Relaxed structures from a DFT study of RuO4 adsorbed on β-Si3N4(0001) with 6.0 OH and 6.0 NH per nm²

They can include metastable forms and reference structures, such as a clean host or a free molecule. Learned potentials proposed many of the starting structures, and made any amorphous part.

A slab (H36N60O13RuSi45), relaxed in r2SCAN+rVV10 with the first 60 atoms held:
155
Lattice="13.1581 0 0 -6.5791 11.3953 0 0 0 25" pbc="T T F"
H 10.907 0.976 5
H 6.859 1.361 5
H 1.971 1.461 5
H 4.328 4.775 5
H 0.28 5.159 5
H 8.55 5.26 5
H -2.251 8.573 5
H 6.859 8.957 5
H 1.971 9.058 5
H 4.546 1.866 5.36
H -0.657 2.727 5.36
H 9.268 3.005 5.359
H -2.033 5.664 5.36
H 5.922 6.525 5.36
H 2.689 6.803 5.359
H 4.546 9.463 5.36
H -0.657 10.323 5.36
H -3.89 10.602 5.359
N 8.772 0 6.197
Si 10.487 0.212 6.197
Si 7.731 1.379 6.197
Si 1.52 2.207 6.197
N -0.203 2.392 6.197
N 4.609 2.426 6.197
N 8.752 2.779 6.197
N 2.193 3.798 6.197
Si 3.908 4.011 6.197
Si 1.152 5.177 6.197
Si 8.099 6.006 6.197
N -1.97 6.225 6.197
N 6.376 6.191 6.197
N 2.173 6.577 6.197
N -4.386 7.597 6.197
Si -2.672 7.809 6.197
Si 7.731 8.975 6.197
Si 1.52 9.804 6.197
N -0.203 9.989 6.197
N 4.609 10.023 6.197
N -4.406 10.375 6.197
N 4.386 0 7.649
N 10.985 1.02 7.649
N 1.97 1.372 7.649
N 6.782 1.406 7.649
Si 5.059 1.591 7.649
Si -1.152 2.42 7.649
Si 9.251 3.586 7.649
N -2.193 3.799 7.649
N 4.406 4.818 7.649
N 0.203 5.205 7.649
N 8.549 5.171 7.649
Si -1.52 5.389 7.649
Si 5.427 6.218 7.649
Si 2.672 7.384 7.649
N 4.386 7.597 7.649
N -2.173 8.617 7.649
N 1.97 8.969 7.649
N 6.782 9.003 7.649
Si 5.059 9.188 7.649
Si -1.152 10.017 7.649
Si -3.908 11.183 7.649
N 8.771 0 9.116
Si 10.49 0.199 9.098
Si 7.739 1.391 9.098
Si 1.505 2.209 9.098
N -0.221 2.396 9.099
N 4.613 2.409 9.1
N 8.765 2.791 9.1
N 2.193 3.799 9.12
Si 3.914 3.997 9.099
Si 1.161 5.19 9.098
Si 8.084 6.008 9.098
N -1.966 6.206 9.101
N 6.358 6.196 9.1
N 2.188 6.589 9.1
N -4.386 7.597 9.119
Si -2.665 7.795 9.098
Si 7.74 8.988 9.098
Si 1.504 9.806 9.097
N -0.221 9.993 9.1
N 4.614 10.006 9.101
N -4.392 10.388 9.1
N 10.989 0.997 10.55
N 1.952 1.378 10.547
N 6.798 1.428 10.548
N 4.417 4.794 10.549
N 0.22 5.229 10.55
N 8.523 5.175 10.549
N 1.944 8.972 10.547
N 6.801 9.026 10.55
Si 5.078 1.588 10.564
Si -1.164 2.402 10.563
Si 9.244 3.603 10.564
Si -1.502 5.383 10.565
Si 5.415 6.205 10.564
Si 2.668 7.404 10.563
N -2.161 8.59 10.55
Si 5.081 9.188 10.566
Si -1.163 10.001 10.565
Si -3.912 11.202 10.564
N 4.388 -0.001 10.664
N 10.965 3.796 10.663
N 4.388 7.6 10.665
Si 10.47 0.226 12.018
Si 7.73 1.357 12.014
Si 1.537 2.216 12.013
N -0.159 2.407 11.951
N 4.569 2.446 11.97
N 8.753 2.735 11.97
Si 3.894 4.022 12.019
Si 1.155 5.157 12.011
Si 8.118 6.016 12.016
N -2.007 6.241 11.974
N 6.415 6.219 11.969
N 2.182 6.53 11.967
Si -2.686 7.819 12.018
Si 7.734 8.956 12.016
Si 1.538 9.813 12.014
N -0.166 10.011 11.97
N 4.576 10.048 11.974
N -4.401 10.332 11.97
N 2.195 3.799 12.145
N -4.383 7.597 12.141
N 2.192 11.394 12.131
H 4.109 1.826 12.636
H 9.519 2.646 12.637
H -2.477 5.621 12.635
H 2.949 6.441 12.633
H 6.109 6.93 12.634
H 4.11 9.428 12.637
H -3.632 10.243 12.635
H -0.471 10.722 12.635
H -0.507 3.028 12.678
H 5.27 5.201 13.245
H -0.558 5.772 13.238
H 1.867 0.447 13.262
O 10.866 1.089 13.343
O 6.752 1.311 13.32
O 2.068 1.395 13.323
H 6.031 1.957 13.261
H 8.448 4.241 13.256
O 4.352 4.894 13.318
O 0.179 5.144 13.325
O 8.644 5.189 13.32
H 1.873 8.04 13.256
O -2.234 8.688 13.322
O 6.754 8.913 13.321
H -1.315 8.992 13.261
O 2.069 8.988 13.318
H 6.028 9.553 13.251
H 11.792 1.34 13.447
O -0.325 2.705 14.944
O 2.088 4.025 15.306
Ru 0.575 3.71 15.965
O -0.249 5.145 16.259
O 0.793 2.914 17.428
